Relaxed point defects in Mg2CdS3 (Cmc21)

Each is one defect in a periodic cell, named by the atoms that it adds and removes. Nearby atoms may have rearranged, and its site needn't be the most stable one. Unless it was free, the lattice is the bulk crystal's, which may come from another functional.

One S vacancy (Cd8Mg16S23, charge +2), relaxed in r2SCAN:
47
Lattice="0 7.0441 -6.5708 0 7.0441 6.5708 12.2007 0 0" pbc="T T T"
S 2.145 9.474 -4.154
S 10.065 9.471 -4.154
S 4 5.895 -4.149
S 8.207 5.897 -4.149
S 0.001 5.786 -3.981
Cd 0.005 8.255 -4.035
S 6.102 9.323 -4.01
Mg 2.077 4.72 -3.274
Cd 6.103 4.715 -3.312
Mg 10.127 4.718 -3.275
Mg 4.069 8.185 -3.337
Mg 8.137 8.187 -3.337
S 4.058 1.139 -0.856
S 8.149 1.136 -0.855
S 3.978 8.131 -0.881
S 8.228 8.129 -0.881
S 2.14 4.663 -0.833
S 10.067 4.663 -0.833
S 6.101 4.781 -0.76
S 2.114 11.738 -0.83
S 10.094 11.738 -0.828
S 6.101 11.758 -0.73
S 0.002 1.265 -0.629
Mg 2.152 2.345 -0.05
Cd 6.103 9.302 -0.078
Mg 10.053 2.345 -0.05
Cd 6.104 2.375 0.018
Mg 4.089 5.869 0.042
Mg 8.116 5.866 0.041
Cd 0.003 12.851 0.023
Mg 4.106 12.964 -0.018
Mg 8.099 12.96 -0.018
Cd 0.003 5.264 0.211
Mg 2.561 9.663 0.206
Mg 9.645 9.663 0.206
S 4.013 5.917 2.464
S 8.196 5.919 2.463
S 6.102 9.333 2.48
S 2.097 9.43 2.519
S 10.11 9.428 2.519
S 0.001 5.807 2.628
Mg 2.092 4.708 3.298
Cd 6.104 4.712 3.287
Mg 10.113 4.704 3.299
Mg 4.104 8.201 3.291
Mg 8.101 8.201 3.292
Cd 0.003 8.248 3.354

One S vacancy (Cd8Mg16S23, charge -2), relaxed in r2SCAN:
47
Lattice="0 7.0441 -6.5708 0 7.0441 6.5708 12.2007 0 0" pbc="T T T"
S 4 5.872 -4.126
S 8.193 5.883 -4.133
S 2.027 9.358 -4.076
S 0.029 5.988 -3.964
S 6.043 9.296 -4.035
Mg 1.98 4.704 -3.277
Cd 6.094 4.704 -3.275
Mg 10.263 4.723 -3.329
Mg 3.983 8.183 -3.301
Mg 8.136 8.205 -3.331
Cd 11.981 8.651 -2.572
S 8.216 1.166 -0.934
S 2.183 4.535 -0.862
S 10.274 4.776 -0.887
S 8.234 8.166 -0.869
S 3.977 1.045 -0.817
S 12.181 1.222 -0.773
S 4.034 8.144 -0.845
S 10.048 11.738 -0.814
S 6.097 11.804 -0.76
S 6.143 4.756 -0.709
S 2.048 11.514 -0.745
Mg 10.355 9.342 -0.285
Mg 10.176 2.478 -0.096
Mg 8.273 5.836 -0.06
Mg 2.01 2.31 0.048
Cd 6.094 2.285 -0.039
Mg 4.018 5.834 -0.008
Mg 1.857 9.057 -0.012
Cd 6.129 9.347 -0.037
Mg 3.99 12.807 -0.003
Mg 8.133 12.967 -0.015
Cd 0.483 6.529 0.087
Cd 12.192 12.887 0.068
S 9.904 2.455 2.288
S 10.192 9.443 2.273
S 8.189 5.931 2.413
S 2.099 9.444 2.447
S 3.948 5.878 2.472
S 6.092 9.3 2.543
S 12.177 5.694 2.688
Cd 6.096 4.721 3.227
Cd 0.025 8.152 3.236
Mg 8.225 8.25 3.171
Mg 10.113 4.64 3.293
Mg 4.011 8.195 3.291
Mg 2.001 4.585 3.359

One interstitial S atom (Cd8Mg16S25, charge -2), loosely relaxed in r2SCAN:
49
Lattice="0 7.0441 -6.5708 0 7.0441 6.5708 12.2007 0 0" pbc="T T T"
S 8.313 5.828 -4.152
S 3.983 6.046 -4.212
S 12.081 5.692 -4.072
S 10.066 9.415 -4.116
S 1.662 9.188 -3.879
S 6.393 9.1 -3.783
Mg 4.011 8.466 -3.448
Mg 2.031 4.857 -3.338
Cd 6.081 4.907 -3.33
Mg 10.139 4.534 -3.222
Mg 8.344 8.036 -3.134
Cd 11.912 8.015 -3.092
S 2.035 4.71 -0.924
S 3.995 8.094 -0.916
S 2.145 11.676 -0.928
S 8.177 1.132 -0.805
S 4.029 1.182 -0.815
S 10.102 4.6 -0.773
S 6.167 4.82 -0.804
S 10.12 11.677 -0.81
S 6.093 11.786 -0.792
S 0.118 1.276 -0.693
S 8.277 8.137 -0.692
S 12.151 8.245 -0.562
Cd 6.04 9.316 -0.091
Mg 2.097 9.371 -0.091
Cd 0.071 12.9 -0.072
Mg 4.059 12.956 -0.102
Mg 10.189 2.266 0.007
Mg 8.135 12.906 -0.037
Cd 0.003 5.789 0.083
Mg 8.164 5.835 0.079
Mg 10.159 9.414 0.141
Cd 6.076 2.395 0.233
Mg 4.044 5.746 0.203
Mg 2.196 2.477 0.268
S 4.006 3.602 1.604
S 2.071 9.625 2.375
S 8.154 5.859 2.521
S 6.171 9.497 2.501
S 0.055 5.746 2.628
S 3.935 6.458 2.58
S 10.126 9.294 2.572
Mg 2.262 4.605 3.115
Cd 5.88 4.696 3.161
Mg 10.156 4.653 3.306
Cd 0.166 8.212 3.317
Mg 8.071 8.181 3.318
Mg 4.067 8.632 3.377

S in place of one Mg atom (Cd8Mg15S25, charge +2), loosely relaxed in r2SCAN:
48
Lattice="0 7.0441 -6.5708 0 7.0441 6.5708 12.2007 0 0" pbc="T T T"
S 3.96 5.85 -4.112
S 8.183 5.937 -4.105
S 10.053 9.483 -4.081
S 0.004 5.781 -3.988
S 6.08 9.344 -4.044
Mg 4.13 8.13 -3.368
Cd 6.113 4.692 -3.311
Mg 10.104 4.701 -3.287
Mg 8.098 8.22 -3.261
Mg 2.039 4.663 -3.239
Cd 11.974 8.152 -3.228
S 3.961 8.148 -0.931
S 2.129 11.631 -0.924
S 4.103 0.999 -0.809
S 8.28 1.134 -0.842
S 6.076 4.743 -0.757
S 10.069 4.695 -0.839
S 8.208 8.191 -0.824
S 10.114 11.758 -0.788
S 1.945 4.718 -0.719
S 12.197 8.352 -0.726
S 6.124 11.775 -0.732
S 0.194 1.369 -0.567
Cd 6.172 2.322 -0.019
Mg 4.083 5.881 -0.006
Mg 8.096 5.896 -0.002
Cd 6.08 9.329 -0.024
Mg 2.088 9.37 0.014
Mg 10.115 9.442 0.024
Mg 4.073 12.793 0.021
Mg 8.131 12.943 0.031
S 1.958 2.367 0.051
Mg 10.068 2.474 0.077
Cd 12.016 5.972 0.095
Cd 0.077 12.687 0.063
S 1.955 2.358 2.184
S 4.007 5.907 2.422
S 8.184 5.918 2.442
S 6.102 9.306 2.538
S 2.153 9.438 2.472
S 10.115 9.442 2.487
S 12.155 5.856 2.635
Mg 2.039 4.806 3.218
Cd 0.037 8.315 3.174
Cd 6.108 4.73 3.292
Mg 10.094 4.734 3.343
Mg 4.093 8.185 3.294
Mg 8.147 8.203 3.277

S in place of one Mg atom (Cd8Mg15S25, charge +4), relaxed in r2SCAN:
48
Lattice="0 7.0441 -6.5708 0 7.0441 6.5708 12.2007 0 0" pbc="T T T"
S 3.966 5.843 -4.083
S 8.211 5.965 -4.106
S 10.085 9.482 -4.118
S 0.037 5.752 -3.964
S 6.099 9.37 -4.006
Cd 6.165 4.701 -3.371
Mg 2.056 4.609 -3.327
Mg 10.107 4.689 -3.323
Mg 4.212 8.091 -3.31
Cd 11.937 8.113 -3.251
Mg 8.134 8.235 -3.252
S 2.113 11.61 -0.955
S 8.291 1.131 -0.871
S 10.055 4.662 -0.88
S 3.981 8.118 -0.897
S 6.108 4.779 -0.812
S 8.188 8.238 -0.825
S 0.005 8.294 -0.758
S 10.104 11.768 -0.803
S 3.706 1.352 -0.656
S 6.068 11.887 -0.695
S 0.379 1.357 -0.64
S 2.051 4.267 -0.625
Mg 2.083 9.339 -0.053
S 2.044 2.321 0.011
Mg 8.117 5.941 -0.036
Cd 6.087 9.406 -0.019
Mg 10.116 9.451 -0.012
Mg 8.139 12.959 0.049
Cd 6.473 2.526 0.12
Mg 10.094 2.461 0.053
Mg 4.25 5.93 0.108
Cd 11.845 5.99 0.139
Cd 0.06 12.566 0.103
Mg 3.975 12.741 0.086
S 2.067 2.335 2.09
S 8.201 5.908 2.407
S 2.101 9.429 2.391
S 10.093 9.442 2.448
S 4.034 5.929 2.502
S 12.168 5.815 2.607
S 6.09 9.311 2.557
Cd 12.189 8.281 3.003
Mg 4.039 8.254 3.135
Mg 2.053 4.814 3.201
Mg 8.146 8.188 3.24
Mg 10.092 4.722 3.334
Cd 6.169 4.755 3.346

S in place of one Mg atom (Cd8Mg15S25, charge -2), loosely relaxed in r2SCAN:
48
Lattice="0 7.0441 -6.5708 0 7.0441 6.5708 12.2007 0 0" pbc="T T T"
S 3.93 5.886 -4.064
S 8.138 5.952 -4.122
S 10.057 9.472 -4.089
S 12.125 5.81 -4.004
S 6.035 9.358 -3.982
S 2.04 9.451 -4.049
Mg 10.088 4.724 -3.262
Mg 3.935 8.242 -3.307
Cd 0.011 8.277 -3.291
Mg 8.106 8.256 -3.299
Mg 1.961 4.649 -3.234
Cd 6.051 4.735 -3.248
S 3.643 2.162 -0.909
S 2.033 4.698 -0.852
S 8.232 1.237 -0.757
S 10.068 4.681 -0.809
S 3.949 8.175 -0.842
S 8.233 8.189 -0.843
S 1.968 11.7 -0.831
S 10.016 11.755 -0.798
S 0.046 1.309 -0.691
S 6.145 4.963 -0.708
S 12.076 8.281 -0.713
S 6.117 11.616 -0.697
Mg 1.944 9.377 -0.097
Mg 10.241 2.37 0.017
Cd 6.074 2.522 0.047
Cd 0.022 5.824 0.018
Mg 3.943 5.854 -0.042
Cd 6.085 9.206 0.025
Mg 10.109 9.47 0.046
Mg 8.038 12.994 -0.013
Cd 12.112 13.036 -0.002
Mg 8.199 5.942 0.076
Mg 3.987 12.599 0.119
S 2.001 9.443 2.344
S 3.877 5.97 2.406
S 8.12 5.95 2.533
S 10.018 9.464 2.488
S 12.117 5.844 2.59
S 6.055 9.352 2.563
Mg 1.972 4.664 3.265
Mg 10.096 4.717 3.327
Cd 5.932 4.792 3.314
Mg 3.946 8.307 3.358
Mg 8.077 8.257 3.382
Cd 12.156 8.287 3.399
S 4.857 7.403 5.518

S in place of one Mg atom (Cd8Mg15S25, charge -4), loosely relaxed in r2SCAN:
48
Lattice="0 7.0441 -6.5708 0 7.0441 6.5708 12.2007 0 0" pbc="T T T"
S 4.117 5.941 -4.107
S 8.208 5.988 -4.042
S 0.005 5.76 -3.885
S 6.069 9.368 -3.934
S 9.972 9.733 -3.947
Cd 12.194 8.394 -3.558
Mg 2.105 4.669 -3.37
Mg 10.161 4.683 -3.319
Mg 8.17 8.328 -3.308
Cd 6.156 4.704 -3.194
S 2.27 9.493 -3.077
Mg 4.184 8.14 -3.039
S 2.321 4.621 -0.994
S 3.96 1.157 -0.888
S 10.082 4.519 -0.878
S 8.185 8.072 -0.866
S 12.167 8.182 -0.702
S 10.109 11.698 -0.73
S 2.026 11.961 -0.694
S 6.162 4.765 -0.635
S 4.243 8.125 -0.598
S 6.126 11.788 -0.624
S 8.08 1.2 -0.522
Mg 2.1 9.461 -0.515
Cd 0.157 5.616 -0.346
Mg 10.136 9.37 -0.229
Mg 10.388 2.187 0.021
Cd 5.907 2.304 0.045
Mg 4.071 13.055 0
Cd 12.169 13.361 0.001
Mg 4.065 5.815 0.065
Mg 8.246 5.806 0.064
Mg 8.191 12.936 0.075
Cd 6.286 9.362 0.235
S 0.466 1.671 0.536
S 9.933 9.617 2.142
S 0.193 5.658 2.22
S 2.224 9.474 2.163
S 4.077 5.933 2.522
S 8.191 6.002 2.495
Cd 0.03 8.282 2.588
S 6.285 9.294 2.765
Mg 4.086 8.28 3.293
Cd 6.166 4.747 3.377
Mg 2.1 4.808 3.42
Mg 10.321 5.135 3.454
Mg 8.576 8.192 3.603
S 10.855 7.572 4.542

S in place of one Mg atom (Cd8Mg15S25, charge +3, atomic moments summing to 0.7 μB), loosely relaxed in r2SCAN:
48
Lattice="0 7.0441 -6.5708 0 7.0441 6.5708 12.2007 0 0" pbc="T T T"
S 3.984 5.907 -4.086
S 8.199 5.935 -4.117
S 10.107 9.443 -4.125
S 12.195 5.804 -3.958
S 6.119 9.342 -4
S 2.103 9.419 -3.848
Mg 2.043 4.651 -3.428
Cd 6.132 4.714 -3.35
Mg 10.107 4.695 -3.296
Mg 8.163 8.209 -3.263
Mg 4.158 8.159 -3.234
Cd 12.11 8.227 -3.244
S 8.301 1.118 -0.858
S 3.714 1.357 -0.86
S 10.049 4.646 -0.853
S 0.332 1.381 -0.817
S 2.054 4.33 -0.823
S 6.109 4.769 -0.786
S 4.003 8.088 -0.808
S 8.172 8.225 -0.829
S 2.101 11.686 -0.836
S 10.089 11.727 -0.835
S 12.197 8.249 -0.707
S 6.047 11.887 -0.702
S 2.033 2.329 -0.159
Mg 2.074 9.354 -0.087
Mg 10.155 2.423 0.042
Mg 8.12 5.937 -0.011
Cd 6.087 9.411 0.004
Mg 10.117 9.412 -0.014
Mg 8.136 12.93 0.031
Cd 6.45 2.494 0.115
Mg 4.153 5.829 0.085
Cd 11.986 5.872 0.078
Cd 12.195 12.612 0.123
Mg 3.99 12.879 0.076
S 2.086 9.447 2.349
S 8.193 5.906 2.429
S 10.083 9.451 2.442
S 4.008 5.903 2.491
S 12.184 5.793 2.581
S 6.097 9.316 2.575
Cd 12.19 8.263 2.974
Mg 4.017 8.245 3.067
Cd 6.139 4.737 3.327
Mg 10.109 4.694 3.289
Mg 2.046 4.779 3.31
Mg 8.151 8.191 3.253

S in place of one Mg atom (Cd8Mg15S25, charge +1, atomic moments summing to 0.6 μB), loosely relaxed in r2SCAN:
48
Lattice="0 7.0441 -6.5708 0 7.0441 6.5708 12.2007 0 0" pbc="T T T"
S 3.997 5.864 -4.179
S 1.887 9.323 -4.214
S 8.199 5.927 -4.101
S 6.068 9.34 -4.055
S 10.035 9.475 -4.066
S 12.192 5.757 -3.994
Mg 4.091 8.134 -3.388
Mg 2.072 4.695 -3.261
Cd 6.105 4.699 -3.309
Mg 10.117 4.686 -3.256
Mg 8.083 8.218 -3.267
Cd 11.946 8.119 -3.176
S 4.128 1.052 -0.878
S 3.996 8.203 -0.94
S 2.144 11.646 -0.924
S 8.262 1.142 -0.835
S 10.125 4.696 -0.809
S 6.128 4.774 -0.758
S 2.086 4.869 -0.849
S 8.212 8.188 -0.828
S 10.101 11.73 -0.794
S 6.147 11.794 -0.753
S 12.184 8.364 -0.685
S 0.021 1.225 -0.49
Mg 4.096 12.881 -0.054
Cd 6.122 2.329 -0.049
Mg 4.109 5.92 -0.038
Mg 8.15 5.897 0.001
Cd 12.184 5.925 0.036
Mg 2.093 9.382 0.006
Cd 6.095 9.362 -0.038
Mg 10.111 9.43 0.047
Mg 8.144 12.95 0.029
Mg 10.059 2.458 0.086
Cd 0.069 12.674 0.053
S 1.674 2.314 0.226
S 3.999 5.904 2.406
S 8.189 5.919 2.447
S 6.116 9.313 2.518
S 2.138 9.443 2.462
S 10.121 9.428 2.511
S 12.165 5.84 2.612
Mg 2.034 4.752 3.206
Cd 0.054 8.29 3.214
Cd 6.096 4.729 3.271
Mg 10.107 4.728 3.335
Mg 4.092 8.193 3.285
Mg 8.142 8.203 3.29

S in place of one Mg atom (Cd8Mg15S25, charge -1, atomic moments summing to 0.6 μB), loosely relaxed in r2SCAN:
48
Lattice="0 7.0441 -6.5708 0 7.0441 6.5708 12.2007 0 0" pbc="T T T"
S 3.962 5.908 -4.053
S 8.144 5.94 -4.08
S 10.054 9.454 -4.11
S 12.117 5.83 -4.041
S 2.074 9.457 -4.013
S 6.074 9.367 -3.904
Mg 1.956 4.692 -3.307
Mg 10.105 4.712 -3.266
Mg 3.966 8.241 -3.267
Cd 0.017 8.284 -3.314
Cd 6.061 4.728 -3.229
Mg 8.135 8.238 -3.234
S 2.94 1.948 -0.899
S 2.05 4.703 -0.9
S 8.311 1.121 -0.802
S 0.039 1.285 -0.788
S 10.045 4.667 -0.816
S 3.991 8.161 -0.814
S 8.184 8.177 -0.79
S 10.085 11.704 -0.819
S 2.074 11.765 -0.842
S 6.07 4.78 -0.66
S 12.11 8.266 -0.741
S 6.13 11.743 -0.678
Mg 1.979 9.41 -0.173
Mg 10.257 2.373 0.011
Cd 0.001 5.812 -0.006
Mg 3.947 5.857 0.018
Mg 10.127 9.419 0.029
Mg 8.155 12.918 0.038
Cd 12.171 12.999 -0.032
Mg 8.13 5.894 0.05
Cd 6.069 9.312 0.058
Mg 4.059 12.733 0.126
Cd 6.37 2.42 0.175
S 1.979 9.495 2.266
S 8.134 5.93 2.501
S 3.907 5.991 2.471
S 10.003 9.465 2.464
S 12.136 5.824 2.556
S 6.011 9.342 2.61
Mg 1.99 4.677 3.268
Mg 10.109 4.704 3.303
Cd 5.981 4.802 3.329
Mg 8.079 8.236 3.326
Mg 3.853 8.327 3.322
Cd 12.152 8.284 3.271
S 4.688 7.824 5.67

S in place of one Mg atom (Cd8Mg15S25, charge -3, atomic moments summing to 0.7 μB), loosely relaxed in r2SCAN:
48
Lattice="0 7.0441 -6.5708 0 7.0441 6.5708 12.2007 0 0" pbc="T T T"
S 4.101 5.934 -4.117
S 8.233 5.961 -4.05
S 6.081 9.39 -3.959
S 9.977 9.636 -3.966
S 0.014 5.7 -3.919
Cd 12.145 8.271 -3.502
Mg 2.131 4.648 -3.326
Mg 10.16 4.651 -3.281
Mg 8.128 8.285 -3.278
S 2.19 9.476 -3.31
Cd 6.153 4.72 -3.2
Mg 4.154 8.172 -3.144
S 3.935 1.169 -0.885
S 2.271 4.618 -0.942
S 10.09 4.576 -0.835
S 8.172 8.11 -0.836
S 12.152 8.203 -0.781
S 2.072 11.916 -0.778
S 4.194 8.153 -0.703
S 10.1 11.691 -0.748
S 6.163 4.791 -0.64
Mg 2.081 9.449 -0.602
S 6.128 11.81 -0.642
S 8.083 1.217 -0.545
Cd 0.151 5.683 -0.264
Mg 10.136 9.365 -0.16
Cd 5.895 2.326 0.02
Mg 4.055 5.846 0.023
Mg 4.078 13.057 -0.012
Cd 0.002 13.167 0.047
Mg 10.318 2.289 0.107
Mg 8.23 5.849 0.091
Mg 8.182 12.954 0.065
Cd 6.216 9.385 0.198
S 0.462 1.61 0.456
S 2.266 9.488 2.136
S 10.046 9.531 2.234
S 0.123 5.744 2.304
S 4.081 5.957 2.482
S 8.254 6.008 2.546
S 6.291 9.309 2.735
Cd 0.156 8.334 2.775
Mg 2.1 4.809 3.335
Mg 4.105 8.285 3.298
Cd 6.161 4.772 3.362
Mg 10.295 4.934 3.41
Mg 8.506 8.228 3.604
S 11.066 7.753 4.821

S in place of one Cd atom (Cd7Mg16S25, charge +4), loosely relaxed in r2SCAN:
48
Lattice="0 7.0441 -6.5708 0 7.0441 6.5708 12.2007 0 0" pbc="T T T"
S 4.029 5.907 -4.166
S 8.166 5.9 -4.163
S 6.115 9.337 -4.063
S 1.681 9.231 -3.96
S 10.494 9.239 -3.969
S 12.197 6.351 -3.901
Cd 6.095 4.635 -3.316
S 12.191 8.276 -3.251
Mg 2.27 4.649 -3.213
Mg 9.924 4.645 -3.207
Mg 4.263 8.062 -3.192
Mg 7.979 8.067 -3.198
S 0.001 8.291 -1.203
S 4.003 1.133 -0.842
S 8.194 1.131 -0.841
S -0.001 1.295 -0.795
S 2.133 4.643 -0.802
S 10.059 4.64 -0.797
S 6.097 4.777 -0.771
S 4.007 8.145 -0.82
S 8.191 8.145 -0.819
S 10.123 11.748 -0.789
S 2.076 11.75 -0.791
S 6.099 11.765 -0.723
Mg 2.06 2.309 -0.179
Mg 10.137 2.306 -0.175
Cd -0.001 12.982 -0.209
Cd 6.1 2.358 -0.067
Cd 12.198 5.575 0.003
Mg 4.103 5.864 0.05
Cd 6.099 9.362 0.038
Mg 2.228 9.494 -0.014
Mg 9.973 9.49 -0.014
Mg 4.108 12.94 -0.033
Mg 8.092 12.938 -0.031
Mg 8.091 5.865 0.05
S 2.069 9.475 2.401
S 10.125 9.476 2.399
S 3.966 5.827 2.477
S 8.224 5.83 2.477
S 12.196 5.876 2.492
S 6.098 9.251 2.564
Cd 12.197 8.315 3.228
Cd 6.096 4.708 3.331
Mg 4.039 8.166 3.263
Mg 8.158 8.166 3.266
Mg 1.985 4.849 3.378
Mg 10.204 4.853 3.379

S in place of one Cd atom (Cd7Mg16S25, charge +2), loosely relaxed in r2SCAN:
48
Lattice="0 7.0441 -6.5708 0 7.0441 6.5708 12.2007 0 0" pbc="T T T"
S 4.01 5.903 -4.144
S 8.19 5.913 -4.148
S 6.087 9.343 -4.059
S 2.077 9.375 -4.01
S 10.081 9.42 -4.036
S 0.019 5.977 -3.882
Mg 2.161 4.657 -3.25
Cd 6.105 4.693 -3.3
Mg 10.05 4.674 -3.266
S 0.017 8.169 -3.264
Mg 4.136 8.151 -3.252
Mg 8.065 8.173 -3.272
S 0.015 8.196 -1.188
S 3.984 1.131 -0.854
S 8.208 1.137 -0.861
S 2.139 4.62 -0.814
S 10.062 4.633 -0.833
S 4.016 8.149 -0.827
S 8.184 8.154 -0.841
S 2.059 11.744 -0.806
S 10.14 11.75 -0.811
S 12.189 1.305 -0.692
S 6.101 4.762 -0.748
S 6.101 11.792 -0.739
Cd 6.097 2.32 -0.056
Mg 2.171 9.461 -0.058
Mg 10.03 9.465 -0.074
Mg 2.077 2.319 0.019
Mg 10.104 2.338 0.024
Cd 12.199 5.594 0.005
Mg 4.086 5.863 0.033
Mg 8.116 5.87 0.025
Cd 6.104 9.374 0.021
Mg 4.078 12.932 -0.022
Mg 8.123 12.939 -0.025
Cd 12.199 12.979 -0.02
S 2.045 9.448 2.377
S 10.154 9.459 2.364
S 12.196 5.847 2.513
S 3.972 5.883 2.466
S 8.217 5.902 2.459
S 6.095 9.3 2.561
Mg 2.018 4.746 3.325
Cd 6.102 4.728 3.285
Mg 10.162 4.749 3.315
Mg 4.026 8.206 3.26
Mg 8.172 8.219 3.255
Cd 12.193 8.273 3.323

S in place of one Cd atom (Cd7Mg16S25, charge +1, atomic moments summing to 0.6 μB), loosely relaxed in r2SCAN:
48
Lattice="0 7.0441 -6.5708 0 7.0441 6.5708 12.2007 0 0" pbc="T T T"
S 3.988 5.943 -4.152
S 8.181 5.935 -4.158
S 6.109 9.351 -4.061
S 2.19 9.519 -4.098
S 10.041 9.485 -4.088
S 12.19 5.86 -3.809
Mg 2.163 4.644 -3.265
Mg 10.003 4.649 -3.256
Cd 6.085 4.754 -3.307
Mg 4.092 8.238 -3.305
Mg 8.13 8.232 -3.309
S 0.163 7.866 -3.067
S -0.001 8.073 -0.956
S 3.988 1.132 -0.875
S 8.207 1.137 -0.882
S 4.013 8.161 -0.859
S 8.168 8.157 -0.859
S 2.14 4.63 -0.838
S 10.051 4.625 -0.832
S 6.094 4.764 -0.752
S 2.049 11.722 -0.791
S 10.129 11.727 -0.805
S 6.091 11.808 -0.761
S 12.197 1.309 -0.684
Mg 2.107 9.399 -0.083
Mg 10.076 9.406 -0.112
Mg 2.097 2.347 0.043
Cd 6.099 2.316 -0.047
Mg 4.072 5.879 0.015
Mg 8.118 5.876 0.017
Cd 6.092 9.384 -0.011
Mg 4.059 12.933 -0.03
Mg 8.124 12.938 -0.038
Cd 12.185 12.982 -0.045
Mg 10.095 2.342 0.066
Cd 12.198 5.576 0.064
S 10.148 9.454 2.349
S 2.047 9.44 2.368
S 3.986 5.943 2.452
S 8.205 5.939 2.452
S 6.098 9.356 2.541
S 12.192 5.847 2.568
Cd 6.095 4.74 3.248
Mg 4.041 8.243 3.247
Mg 8.161 8.242 3.239
Mg 2.048 4.746 3.313
Mg 10.139 4.714 3.294
Cd 12.188 8.274 3.336

Mg in place of one S atom (Cd8Mg17S23, charge +2), relaxed in r2SCAN:
48
Lattice="0 7.0441 -6.5708 0 7.0441 6.5708 12.2007 0 0" pbc="T T T"
Cd 12.012 8.338 -4.248
S 8.205 5.917 -4.096
S 9.929 9.557 -4.136
S 3.886 5.945 -4.021
S 2.094 9.368 -4.004
S 6.187 9.408 -4.039
S 0.133 5.855 -3.867
Mg 4.234 8.293 -3.387
Mg 2.122 4.381 -3.347
Cd 6.087 4.74 -3.27
Mg 10.164 4.792 -3.152
Mg 8.126 8.191 -3.241
Mg 1.808 6.983 -2.128
S 2.067 4.755 -0.893
S 3.825 8.089 -0.925
S 3.952 1.123 -0.764
S 8.208 1.165 -0.844
S 8.135 8.202 -0.788
S 10.099 11.701 -0.781
S 6.128 4.771 -0.723
S 10.225 4.88 -0.734
S 2.036 11.553 -0.73
S 6.041 11.834 -0.664
S 12.156 1.285 -0.498
Cd 6.103 2.322 -0.035
Mg 2.078 2.453 0.024
Mg 10.035 2.561 -0.039
Cd 12.119 6.638 0.033
Cd 6.02 9.396 0.004
Cd 0.004 12.833 0.023
Mg 8.122 12.962 0.023
Mg 4.089 5.798 0.063
Mg 8.157 5.892 0.055
Mg 1.866 9.232 0.092
Mg 9.941 9.486 0.15
Mg 3.965 12.899 0.061
S 3.958 5.828 2.498
S 8.173 5.991 2.5
S 2.017 9.194 2.504
S 12.175 5.819 2.573
S 5.995 9.342 2.55
S 10.118 9.512 2.564
Cd 6.114 4.781 3.346
Mg 10.116 4.784 3.319
Mg 8.089 8.287 3.291
Mg 1.983 4.684 3.372
Mg 4.047 8.104 3.354
Cd 12.081 8.16 3.47

Mg in place of one S atom (Cd8Mg17S23, charge +4), loosely relaxed in r2SCAN:
48
Lattice="0 7.0441 -6.5708 0 7.0441 6.5708 12.2007 0 0" pbc="T T T"
Mg 12.181 8.245 -4.862
S 10.252 9.426 -4.16
S 4.088 5.956 -4.116
S 8.292 6.011 -4.104
S 6.049 9.471 -4.106
S 12.186 6.038 -3.987
Mg 8.077 8.357 -3.527
Mg 10.155 4.66 -3.367
Cd 6.217 4.711 -3.326
Mg 2.089 4.91 -3.289
Mg 4.568 7.99 -3.034
Cd 10.733 7.462 -2.186
Mg 2.121 2.372 -1.245
S 4.088 1.087 -0.954
S 8.389 8.205 -1.024
S 2.178 4.722 -0.861
S 10.229 4.859 -0.902
S 8.19 1.192 -0.782
S 6.187 4.837 -0.794
S 10.082 11.681 -0.776
S 0.029 1.266 -0.654
S 4.087 8.218 -0.732
S 6.2 11.849 -0.747
S 2.21 11.701 -0.649
S 0.037 8.295 -0.345
Mg 10.082 2.519 -0.205
Cd 0.002 12.761 -0.17
Cd 6.066 2.422 -0.102
Cd 6.226 9.45 -0.051
Mg 4.152 5.867 -0.017
Mg 8.188 5.942 -0.015
Mg 4.21 12.969 0.038
Mg 8.187 12.994 0.029
Mg 2.162 9.404 0.137
Cd 0.176 5.754 0.185
Mg 10.127 9.472 0.197
S 4.123 5.936 2.407
S 8.332 5.914 2.415
S 6.273 9.363 2.465
S 10.096 9.415 2.606
S 0.11 5.669 2.717
S 2.151 9.504 2.687
Cd 12.195 8.162 2.855
Mg 4.289 8.227 3.174
Cd 6.232 4.823 3.303
Mg 10.174 4.677 3.368
Mg 8.16 8.141 3.365
Mg 2.255 5.232 3.623

Mg in place of one S atom (Cd8Mg17S23, charge -2), relaxed in r2SCAN:
48
Lattice="0 7.0441 -6.5708 0 7.0441 6.5708 12.2007 0 0" pbc="T T T"
S 8.168 5.925 -4.155
S 10.034 9.514 -4.235
S 2.187 9.467 -4.085
S 12.138 5.743 -4.006
S 4.017 5.955 -4.006
S 6.14 9.33 -3.977
Mg 10.101 4.504 -3.539
Mg 8.241 8.234 -3.285
Cd 6.117 4.742 -3.212
Mg 1.993 4.798 -3.156
Mg 4.075 8.262 -3.212
Cd 0.089 9.277 -2.378
Cd 11.134 6.777 -1.625
S 9.789 4.387 -1.135
S 8.165 1.064 -0.896
S 4.02 1.181 -0.755
S 3.981 8.238 -0.772
S 8.188 8.195 -0.829
S 10.042 11.663 -0.775
S 0.027 1.23 -0.746
S 2.038 4.729 -0.697
S 6.051 4.804 -0.657
S 2.205 11.71 -0.655
S 6.064 11.831 -0.732
Mg 10.44 9.207 -0.239
Mg 8.199 5.846 -0.066
Cd 6.16 2.349 0.033
Mg 10.135 2.294 -0.048
Mg 4.012 5.937 0.039
Cd 6.102 9.382 0.001
Cd 0.005 12.854 0
Mg 8.111 12.903 -0.011
Mg 2.026 2.406 0.062
Mg 1.849 9.304 0.112
Mg 4.087 12.988 0.123
Mg 0.639 6.479 0.517
S 10.192 9.261 2.239
S 8.22 5.916 2.406
S 4.001 5.975 2.51
S 6.153 9.354 2.586
S 2.218 9.57 2.612
S 0.066 5.705 2.779
Mg 8.217 8.214 3.222
Mg 10.127 4.658 3.321
Cd 6.121 4.751 3.264
Cd 0.127 8.242 3.253
Mg 4.102 8.27 3.367
Mg 2.147 4.645 3.469
